Relaxed structures from a DFT study of a Si dangling bond (backed by two C and one N) near the interface of nitrided SiO2 on 4H-SiC(11-20)

They can include metastable forms and reference structures, such as a clean host or a free molecule. Learned potentials proposed many of the starting structures, and made any amorphous part.

A reaction's end (C68H5N12O61Si107, net moment 1 μB), relaxed in r2SCAN:
253
Lattice="10.6618 0 0 0 10.0772 0 0.2082 1.0451 27.3764" pbc="T T T"
Si 2.631 0.172 0.596
C 2.72 2.134 0.559
Si 0.944 2.884 0.633
Si 8.011 0.404 0.722
Si 9.947 5.389 0.684
Si 6.191 7.821 0.71
C 6.298 9.694 0.696
Si 6.265 2.858 0.779
N 0.872 4.647 0.849
Si 4.584 5.29 0.776
Si 0.93 7.844 0.769
N 1 9.608 0.844
N 7.85 2.155 0.9
N 6.208 4.611 0.893
N 4.617 7.043 0.903
N 10.004 7.14 0.894
C 0.036 2.131 2.127
C 8.929 4.671 2.122
C 7.199 7.176 2.148
C 3.613 9.663 2.124
Si 0.07 0.242 2.166
Si 5.37 0.268 2.196
C 5.343 2.151 2.239
Si 3.578 2.748 2.2
Si 8.907 2.781 2.17
C 3.578 4.646 2.216
Si 1.815 5.277 2.201
Si 7.16 5.289 2.195
C 1.869 7.157 2.217
Si 3.64 7.757 2.206
Si 8.974 7.803 2.177
C 8.957 9.704 2.151
Si 2.713 0.223 3.707
Si 8.063 0.253 3.729
C 2.688 2.122 3.722
C 8.058 2.155 3.741
Si 0.913 2.756 3.718
C 0.929 4.649 3.744
Si 9.816 5.287 3.724
C 9.824 7.188 3.744
Si 6.292 7.803 3.73
C 0.932 9.691 3.735
C 6.28 9.695 3.723
Si 6.266 2.772 3.758
C 6.279 4.665 3.754
Si 4.489 5.279 3.759
C 4.511 7.179 3.762
Si 0.951 7.798 3.751
Si 0.054 0.244 5.278
Si 5.387 0.244 5.268
C 0.043 2.138 5.269
C 5.374 2.139 5.282
Si 3.593 2.755 5.271
Si 8.932 2.766 5.281
C 3.597 4.645 5.286
C 8.932 4.656 5.268
Si 1.82 5.277 5.282
Si 7.158 5.288 5.287
C 1.835 7.175 5.284
C 7.168 7.182 5.271
Si 3.613 7.801 5.288
Si 8.943 7.805 5.281
C 3.607 9.69 5.26
C 8.939 9.693 5.27
C 2.709 2.137 6.814
C 8.04 2.142 6.814
Si 0.933 2.761 6.812
Si 6.263 2.765 6.817
C 0.934 4.65 6.819
C 6.267 4.655 6.821
Si 4.489 5.281 6.823
Si 9.823 5.285 6.812
C 4.497 7.178 6.825
C 9.829 7.179 6.814
Si 0.943 7.801 6.818
Si 6.273 7.804 6.81
C 0.94 9.69 6.821
C 6.27 9.692 6.807
Si 2.715 10.321 6.81
Si 8.048 10.325 6.811
C 5.372 2.142 8.347
C 1.832 7.177 8.35
C 7.163 7.18 8.342
Si 8.94 7.802 8.349
C 8.937 9.69 8.349
Si 5.38 10.325 8.344
C 10.706 2.137 8.351
Si 3.596 2.763 8.359
Si 8.928 2.763 8.353
C 3.599 4.652 8.358
C 8.932 4.652 8.351
Si 1.822 5.282 8.356
Si 7.157 5.286 8.356
Si 3.607 7.803 8.362
C 3.602 9.693 8.354
Si 10.712 10.321 8.365
C 2.702 2.139 9.904
C 8.036 2.142 9.883
Si 0.923 2.757 9.899
Si 6.259 2.767 9.882
C 0.93 4.647 9.892
C 6.265 4.656 9.892
Si 4.49 5.285 9.893
Si 9.816 5.279 9.895
C 4.502 7.182 9.901
C 9.832 7.174 9.879
Si 0.948 7.798 9.887
Si 6.279 7.806 9.88
C 0.939 9.688 9.917
C 6.271 9.693 9.873
Si 2.715 10.32 9.903
Si 8.049 10.326 9.888
C 10.694 2.133 11.434
C 5.368 2.153 11.412
Si 3.58 2.768 11.448
Si 8.91 2.75 11.442
C 8.917 4.646 11.439
C 3.61 4.661 11.431
Si 1.822 5.27 11.426
Si 7.145 5.289 11.431
C 1.841 7.178 11.411
C 7.17 7.186 11.409
Si 3.622 7.803 11.446
Si 8.958 7.803 11.413
C 8.933 9.692 11.428
Si 5.389 10.329 11.405
C 3.602 9.7 11.451
Si 10.708 10.314 11.47
C 9.88 7.175 12.942
C 6.285 9.695 12.944
C 2.648 2.149 13.032
C 8.008 2.126 12.979
Si 0.862 2.725 13.014
Si 6.249 2.771 12.963
C 0.92 4.629 12.974
C 6.26 4.663 13.012
Si 4.476 5.292 12.993
Si 9.832 5.282 12.96
C 4.545 7.175 13.016
Si 0.985 7.793 12.967
Si 6.312 7.801 12.968
Si 2.694 10.342 13
Si 8.062 10.309 12.989
C 0.94 9.682 13.078
N 5.218 2.142 14.245
N 2.005 7.109 14.237
N 10.543 2.008 14.329
N 3.485 4.628 14.31
N 7.314 7.145 14.27
N 8.996 9.588 14.338
Si 3.636 2.875 14.449
Si 1.872 5.372 14.406
Si 8.929 7.825 14.416
Si 5.34 10.459 14.359
Si 7.239 5.383 14.46
Si 3.579 7.825 14.478
C 3.642 9.691 14.477
Si 8.925 2.757 14.554
C 8.991 4.683 14.553
Si 10.579 10.342 14.559
H 3.135 10.05 15.382
O 6.331 10.109 15.583
O 0.914 5.157 15.731
O 9.653 7.138 15.725
O 6.45 4.938 15.804
Si 9.976 5.524 15.913
O 4.163 7.338 15.923
O 3.138 2.518 15.981
O 0.429 9.918 16.093
O 9.015 2.486 16.808
H 8.154 2.163 17.106
O 4.158 4.678 17.135
Si 5.74 5.054 17.225
Si 6.396 10.003 17.158
H 9.708 2.062 17.347
Si 3.346 3.31 17.391
O 9.56 5.181 17.44
Si 4.637 7.598 17.44
O 7.778 9.328 17.59
O 5.141 9.126 17.651
Si 0.552 9.942 17.718
O 6.469 1.425 17.751
O 5.842 6.568 17.768
O 1.921 3.566 18.081
O 0.422 1.421 18.174
O 6.406 3.995 18.249
O 1.973 9.414 18.268
O 4.233 2.463 18.469
O 3.447 7.331 18.501
O 10.087 9.136 18.573
Si 5.83 2.558 18.704
Si 0.986 2.67 19.041
Si 9.906 5.048 19
Si 8.531 9.261 19.012
O 10.347 3.543 19.422
O 0.479 6.043 19.359
Si 2.762 8.509 19.365
O 7.901 8.006 19.802
O 8.655 5.483 19.946
O 8.269 10.582 19.93
O 3.946 9.346 20.074
O 6.298 2.305 20.212
O 1.853 2.163 20.294
O 1.802 7.93 20.534
Si 0.682 6.8 20.778
Si 8.453 6.862 20.793
Si 7.215 1.196 20.961
O 9.916 7.417 21.251
Si 4.573 9.783 21.493
O 6.162 10.139 21.468
Si 2.372 1.834 21.776
O 3.771 1.048 21.879
O 1.059 5.726 21.936
O 7.476 6.634 22.048
O 8.07 1.969 22.101
O 1.189 0.968 22.474
O 4.307 8.576 22.534
O 2.646 3.175 22.641
O 9.702 4.112 22.641
O 7.017 4.22 22.928
Si 8.34 3.279 23.029
Si 0.189 5.155 23.183
Si 6.843 5.794 23.298
O 5.304 6.299 23.552
Si 4.94 7.875 23.843
O 10.169 6.362 23.981
O 6.392 8.527 24.053
Si 1.025 10.836 24.072
Si 2.314 3.39 24.211
O 1.201 4.542 24.272
O 10.134 10.714 24.428
O 1.913 9.58 24.52
O 8.591 2.785 24.557
O 7.683 5.978 24.679
O 1.647 2.052 24.825
O 8.882 8.258 25.048
O 7.559 10.525 25.001
O 3.608 3.741 25.09
Si 9.089 6.658 25.124
O 4.007 8.216 25.134
Si 8.895 1.331 25.187
Si 7.428 8.936 25.196
Si 2.851 9.168 25.772
Si 4.044 3.995 26.623
O 9.53 6.121 26.584
O 6.9 8.403 26.619
O 3.392 10.49 26.61
O 9.166 1.316 26.773
O 5.597 3.477 26.826
H 0.409 3.618 26.775
O 4.11 5.624 26.841
O 1.885 8.366 26.792
H 5.966 11.085 27.183

A reaction's end (C68H5N12O61Si107, net moment 1 μB), relaxed in r2SCAN:
253
Lattice="10.6618 0 0 0 10.0772 0 0.2082 1.0451 27.3764" pbc="T T T"
Si 2.636 0.171 0.597
C 2.726 2.131 0.558
Si 0.95 2.881 0.633
Si 8.018 0.4 0.727
Si 9.953 5.386 0.681
Si 6.198 7.815 0.709
C 6.305 9.689 0.7
Si 6.269 2.852 0.778
N 0.878 4.643 0.849
Si 4.589 5.285 0.773
Si 0.937 7.842 0.77
N 1.007 9.605 0.849
N 7.855 2.151 0.907
N 6.214 4.605 0.894
N 4.625 7.037 0.904
N 10.012 7.136 0.897
C 0.044 2.127 2.13
C 8.937 4.667 2.122
C 7.207 7.17 2.149
C 3.621 9.658 2.125
Si 0.078 0.238 2.169
Si 5.378 0.263 2.198
C 5.35 2.146 2.242
Si 3.585 2.744 2.199
Si 8.914 2.777 2.174
C 3.585 4.641 2.216
Si 1.822 5.272 2.2
Si 7.167 5.283 2.195
C 1.877 7.153 2.217
Si 3.648 7.752 2.206
Si 8.982 7.798 2.179
C 8.965 9.7 2.156
Si 2.723 0.217 3.709
Si 8.072 0.247 3.733
C 2.697 2.117 3.724
C 8.067 2.15 3.749
Si 0.922 2.751 3.72
C 0.938 4.644 3.745
Si 9.825 5.282 3.725
C 9.833 7.183 3.747
Si 6.301 7.797 3.731
C 0.942 9.686 3.738
C 6.289 9.69 3.727
Si 6.274 2.766 3.761
C 6.288 4.66 3.757
Si 4.497 5.273 3.759
C 4.52 7.174 3.763
Si 0.96 7.793 3.752
Si 0.065 0.238 5.281
Si 5.398 0.237 5.271
C 0.054 2.132 5.273
C 5.386 2.133 5.288
Si 3.604 2.749 5.273
Si 8.943 2.76 5.288
C 3.608 4.639 5.288
C 8.943 4.649 5.272
Si 1.83 5.271 5.283
Si 7.168 5.281 5.288
C 1.845 7.169 5.285
C 7.179 7.176 5.273
Si 3.624 7.795 5.288
Si 8.953 7.798 5.284
C 3.618 9.684 5.262
C 8.949 9.687 5.276
C 2.722 2.131 6.819
C 8.054 2.135 6.829
Si 0.946 2.754 6.815
Si 6.276 2.759 6.824
C 0.947 4.643 6.821
C 6.279 4.648 6.826
Si 4.501 5.274 6.824
Si 9.835 5.277 6.816
C 4.509 7.171 6.826
C 9.841 7.172 6.819
Si 0.956 7.794 6.819
Si 6.285 7.797 6.811
C 0.952 9.683 6.824
C 6.282 9.685 6.811
Si 2.728 10.314 6.813
Si 8.06 10.317 6.818
C 7.177 7.172 8.344
Si 5.394 10.318 8.349
C 5.388 2.134 8.358
C 10.721 2.13 8.355
Si 3.612 2.756 8.364
Si 8.944 2.754 8.369
C 3.613 4.645 8.36
C 8.945 4.643 8.358
Si 1.836 5.274 8.357
Si 7.17 5.278 8.36
C 1.846 7.169 8.351
Si 3.621 7.796 8.362
Si 8.953 7.794 8.354
C 3.617 9.685 8.356
C 8.951 9.683 8.357
Si 0.065 10.313 8.368
C 2.723 2.131 9.912
C 8.052 2.131 9.914
Si 0.942 2.749 9.898
Si 6.275 2.759 9.897
C 0.946 4.638 9.894
C 6.281 4.648 9.898
Si 4.506 5.277 9.895
Si 9.83 5.269 9.899
C 4.518 7.174 9.9
C 9.847 7.165 9.886
Si 0.964 7.79 9.888
Si 6.294 7.797 9.881
C 0.955 9.68 9.919
C 6.286 9.685 9.879
Si 2.732 10.312 9.906
Si 8.064 10.314 9.899
C 5.401 2.148 11.435
C 10.715 2.123 11.431
C 8.93 4.633 11.448
C 3.627 4.652 11.433
Si 1.841 5.264 11.425
Si 7.158 5.281 11.439
C 1.86 7.171 11.41
C 7.186 7.177 11.409
Si 3.64 7.795 11.445
Si 8.974 7.793 11.421
C 8.948 9.684 11.438
Si 5.409 10.323 11.413
Si 8.934 2.738 11.467
Si 3.61 2.76 11.455
C 3.621 9.692 11.452
Si 10.726 10.303 11.471
C 6.302 9.685 12.95
C 2.673 2.137 13.029
Si 0.903 2.718 12.993
Si 6.277 2.772 13.009
C 0.938 4.62 12.97
C 6.272 4.662 13.023
Si 4.489 5.284 12.995
Si 9.85 5.276 12.958
C 4.563 7.166 13.011
C 9.9 7.161 12.95
Si 1.004 7.783 12.966
Si 6.331 7.792 12.969
Si 2.71 10.329 12.998
Si 8.082 10.287 13.013
C 8.045 2.11 13.062
C 0.958 9.671 13.074
N 5.194 2.114 14.241
N 2.019 7.097 14.233
N 10.601 2.011 14.303
N 3.495 4.618 14.309
N 7.343 7.142 14.259
N 9.026 9.568 14.339
Si 1.885 5.364 14.405
Si 8.951 7.814 14.427
Si 5.344 10.428 14.365
Si 3.624 2.868 14.468
Si 7.245 5.385 14.476
Si 3.595 7.809 14.474
C 3.647 9.672 14.477
Si 9.015 2.76 14.56
C 9.004 4.663 14.554
Si 10.605 10.336 14.558
H 6.804 3.023 15.028
H 3.142 10.03 15.384
O 6.337 10.118 15.585
O 0.926 5.148 15.727
O 9.657 7.113 15.744
O 6.437 5.086 15.844
Si 9.988 5.503 15.912
O 4.19 7.305 15.901
O 8.56 2.132 16.01
O 3.137 2.522 16.003
O 0.446 9.915 16.084
H 9.162 2.273 16.75
O 4.124 4.693 17.126
Si 6.364 10.023 17.167
Si 5.699 5.089 17.259
Si 3.31 3.33 17.418
O 9.549 5.053 17.408
Si 4.584 7.614 17.436
O 5.088 9.136 17.607
O 7.731 9.327 17.604
Si 0.496 10.008 17.716
O 6.351 1.4 17.814
O 5.756 6.582 17.865
O 0.288 1.491 18.101
O 1.866 3.574 18.074
O 6.383 4.005 18.234
O 1.923 9.543 18.32
O 3.32 7.385 18.416
O 4.186 2.535 18.536
O 10.051 9.164 18.563
Si 5.798 2.581 18.728
Si 0.905 2.674 19.013
Si 9.862 5.052 18.993
Si 8.498 9.299 19.016
O 0.422 6.073 19.319
Si 2.707 8.555 19.344
O 10.299 3.566 19.463
O 7.869 8.053 19.826
O 8.598 5.522 19.898
O 8.249 10.621 19.932
O 3.949 9.298 20.058
O 6.293 2.366 20.236
O 1.769 2.135 20.263
O 1.757 7.95 20.51
Si 0.646 6.812 20.749
Si 8.416 6.883 20.781
Si 7.193 1.23 20.961
O 9.884 7.415 21.246
Si 4.555 9.783 21.47
O 6.136 10.168 21.452
Si 2.326 1.827 21.736
O 3.724 1.04 21.817
O 1.033 5.728 21.896
O 7.453 6.63 22.042
O 8.053 1.972 22.121
O 1.162 0.961 22.467
O 4.303 8.595 22.537
O 2.626 3.163 22.609
O 9.685 4.122 22.641
O 7.003 4.222 22.948
Si 8.329 3.284 23.04
Si 0.182 5.163 23.16
Si 6.834 5.799 23.302
O 5.298 6.31 23.561
Si 4.941 7.89 23.84
O 10.175 6.369 23.973
O 6.396 8.537 24.051
Si 1.018 10.839 24.066
Si 2.313 3.392 24.183
O 1.211 4.554 24.239
O 10.131 10.713 24.437
O 1.912 9.588 24.52
O 8.594 2.792 24.568
O 7.686 5.989 24.676
O 1.641 2.061 24.809
O 8.887 8.265 25.049
O 7.558 10.53 25.015
O 3.603 3.738 25.078
Si 9.096 6.664 25.118
O 4.012 8.227 25.134
Si 8.896 1.335 25.194
Si 7.431 8.94 25.195
Si 2.852 9.175 25.768
Si 4.046 3.99 26.611
O 9.538 6.125 26.579
O 6.904 8.399 26.618
O 3.395 10.494 26.61
O 9.174 1.317 26.779
O 5.599 3.473 26.825
H 0.414 3.616 26.775
O 4.115 5.619 26.838
O 1.89 8.369 26.791
H 5.974 11.081 27.186

A reaction's end (C68H5N12O61Si107, net moment 1 μB), relaxed in HSE06:
253
Lattice="10.6618 0 0 0 10.0772 0 0.2082 1.0451 27.3764" pbc="T T T"
Si 2.63 0.168 0.615
C 2.72 2.13 0.58
Si 8.009 0.404 0.739
Si 0.947 2.882 0.655
Si 9.949 5.387 0.699
Si 6.194 7.816 0.729
C 6.298 9.69 0.715
Si 6.261 2.853 0.801
Si 4.588 5.283 0.799
Si 0.935 7.841 0.787
N 7.845 2.151 0.924
N 0.871 4.642 0.868
N 6.208 4.603 0.915
N 4.626 7.034 0.924
N 10.012 7.134 0.915
N 1.003 9.603 0.866
C 0.035 2.127 2.142
C 8.93 4.667 2.134
C 3.616 9.657 2.137
Si 0.072 0.237 2.182
Si 5.372 0.263 2.212
Si 3.577 2.743 2.215
Si 8.906 2.776 2.186
C 3.578 4.64 2.233
Si 1.815 5.272 2.216
Si 7.161 5.283 2.211
C 1.875 7.152 2.23
C 7.205 7.17 2.162
Si 3.645 7.75 2.221
Si 8.979 7.798 2.191
C 8.96 9.7 2.162
C 5.34 2.144 2.257
Si 2.715 0.217 3.717
Si 8.065 0.248 3.737
C 2.686 2.116 3.733
Si 0.912 2.751 3.729
Si 9.818 5.283 3.732
Si 6.296 7.797 3.739
C 0.934 9.686 3.746
C 6.283 9.69 3.734
C 8.058 2.15 3.753
Si 6.267 2.766 3.77
C 0.93 4.644 3.755
C 6.28 4.66 3.766
Si 4.491 5.273 3.77
C 4.517 7.174 3.774
C 9.829 7.183 3.755
Si 0.955 7.793 3.76
Si 0.055 0.239 5.285
Si 5.389 0.239 5.274
C 0.043 2.132 5.276
C 5.374 2.133 5.289
Si 3.594 2.75 5.277
Si 8.933 2.761 5.288
C 3.599 4.64 5.293
C 8.934 4.651 5.274
Si 1.823 5.273 5.288
Si 7.161 5.283 5.294
C 1.839 7.169 5.289
C 7.173 7.177 5.277
Si 3.617 7.796 5.294
Si 8.946 7.8 5.287
C 3.61 9.685 5.266
C 8.941 9.688 5.276
C 2.709 2.132 6.817
C 8.04 2.137 6.817
Si 0.934 2.756 6.815
Si 6.264 2.76 6.82
C 0.936 4.645 6.821
C 6.269 4.65 6.824
Si 4.492 5.276 6.825
Si 9.826 5.281 6.814
C 4.501 7.172 6.828
C 9.834 7.174 6.816
Si 0.947 7.796 6.819
Si 6.276 7.799 6.811
C 0.942 9.685 6.824
C 6.272 9.687 6.809
Si 2.716 10.316 6.812
Si 8.049 10.32 6.813
C 5.371 2.136 8.345
C 10.706 2.132 8.349
C 8.934 4.647 8.348
C 1.837 7.172 8.347
C 7.168 7.174 8.34
Si 8.943 7.797 8.347
C 8.939 9.686 8.348
Si 5.381 10.321 8.343
Si 3.597 2.758 8.358
Si 8.93 2.758 8.352
C 3.6 4.647 8.356
Si 1.825 5.277 8.354
Si 7.16 5.281 8.355
Si 3.611 7.798 8.36
C 3.605 9.688 8.352
Si 10.714 10.317 8.365
C 2.702 2.134 9.9
C 8.036 2.137 9.878
Si 0.924 2.752 9.892
Si 6.26 2.762 9.876
C 0.932 4.642 9.886
C 6.267 4.651 9.887
Si 4.494 5.281 9.887
Si 9.819 5.275 9.889
C 4.507 7.178 9.895
C 9.837 7.169 9.872
Si 0.951 7.794 9.88
Si 6.283 7.801 9.873
C 0.942 9.683 9.913
C 6.273 9.689 9.869
Si 2.716 10.316 9.898
Si 8.051 10.322 9.883
C 5.368 2.148 11.402
C 10.694 2.127 11.422
Si 8.911 2.746 11.432
Si 3.581 2.764 11.44
C 8.918 4.641 11.429
C 3.612 4.657 11.421
Si 1.825 5.266 11.416
Si 7.147 5.285 11.423
C 1.847 7.174 11.399
C 7.175 7.182 11.397
Si 3.626 7.798 11.437
Si 8.962 7.798 11.402
C 3.605 9.695 11.441
C 8.936 9.688 11.419
Si 5.392 10.325 11.398
Si 10.71 10.309 11.463
Si 6.249 2.767 12.95
Si 9.835 5.279 12.944
C 9.887 7.171 12.924
C 6.291 9.691 12.934
C 2.648 2.145 13.018
C 8.009 2.122 12.965
Si 0.861 2.719 12.998
C 0.921 4.623 12.958
C 6.262 4.659 13.001
Si 4.477 5.288 12.978
C 4.552 7.171 13.003
Si 0.991 7.789 12.95
Si 6.318 7.797 12.952
Si 2.697 10.339 12.984
Si 8.067 10.305 12.978
C 0.943 9.679 13.067
N 5.215 2.138 14.225
N 2.012 7.104 14.212
N 7.323 7.14 14.246
N 10.541 2.003 14.307
N 3.484 4.624 14.288
N 9.001 9.582 14.322
Si 5.34 10.457 14.343
Si 3.636 2.873 14.431
Si 1.874 5.37 14.382
Si 7.244 5.384 14.444
Si 8.935 7.82 14.393
Si 8.931 2.758 14.529
C 8.995 4.681 14.537
Si 3.581 7.824 14.459
C 3.644 9.689 14.457
Si 10.58 10.34 14.548
H 3.137 10.047 15.362
O 6.322 10.114 15.575
O 0.917 5.162 15.705
O 9.655 7.135 15.701
O 6.457 4.958 15.793
Si 9.982 5.527 15.892
O 4.152 7.345 15.908
O 3.144 2.523 15.965
O 0.428 9.933 16.087
O 9.022 2.477 16.772
H 8.162 2.173 17.085
O 4.158 4.679 17.111
Si 5.734 5.064 17.207
Si 6.378 10.01 17.15
H 9.713 2.088 17.332
Si 3.349 3.313 17.374
O 9.58 5.192 17.423
Si 4.619 7.606 17.425
O 5.119 9.133 17.631
O 7.747 9.328 17.602
O 6.461 1.432 17.738
Si 0.542 9.957 17.713
O 5.82 6.575 17.757
O 1.929 3.563 18.073
O 0.425 1.435 18.171
O 6.4 4.005 18.228
O 1.95 9.418 18.282
O 4.234 2.473 18.452
O 3.428 7.34 18.482
O 10.064 9.164 18.557
Si 5.829 2.57 18.687
Si 0.987 2.682 19.037
Si 9.911 5.062 18.985
Si 8.516 9.277 19.012
O 10.348 3.557 19.402
O 0.483 6.047 19.362
Si 2.75 8.507 19.363
O 7.906 8.021 19.812
O 8.658 5.501 19.922
O 8.255 10.594 19.932
O 3.943 9.327 20.074
O 6.296 2.322 20.193
O 1.835 2.191 20.307
O 1.802 7.921 20.537
Si 0.681 6.796 20.783
Si 8.455 6.866 20.786
Si 7.202 1.217 20.954
O 9.916 7.412 21.251
Si 4.565 9.788 21.486
O 6.146 10.165 21.458
Si 2.364 1.847 21.781
O 3.752 1.047 21.856
O 1.049 5.725 21.943
O 7.478 6.628 22.038
O 8.053 1.991 22.093
O 1.185 0.984 22.487
O 4.315 8.594 22.54
O 2.665 3.174 22.655
O 9.689 4.123 22.663
O 7.008 4.232 22.941
Si 8.326 3.288 23.036
Si 0.184 5.159 23.194
Si 6.845 5.808 23.298
O 5.309 6.318 23.551
Si 4.939 7.89 23.849
O 10.182 6.366 24.004
O 6.39 8.534 24.073
Si 1.022 10.849 24.083
Si 2.322 3.395 24.22
O 1.204 4.539 24.268
O 10.133 10.733 24.443
O 1.899 9.591 24.538
O 8.57 2.78 24.557
O 7.692 5.991 24.673
O 1.652 2.06 24.831
O 7.559 10.521 25.019
O 3.603 3.748 25.114
Si 9.094 6.664 25.137
O 3.997 8.231 25.131
O 8.881 8.261 25.066
Si 8.887 1.336 25.198
Si 7.428 8.936 25.214
Si 2.843 9.176 25.782
Si 4.044 3.995 26.645
O 9.531 6.128 26.598
O 6.901 8.408 26.637
O 3.385 10.491 26.626
O 9.154 1.332 26.783
O 5.593 3.475 26.849
H 0.418 3.619 26.793
O 1.884 8.373 26.805
O 4.114 5.62 26.867
H 5.967 11.08 27.202
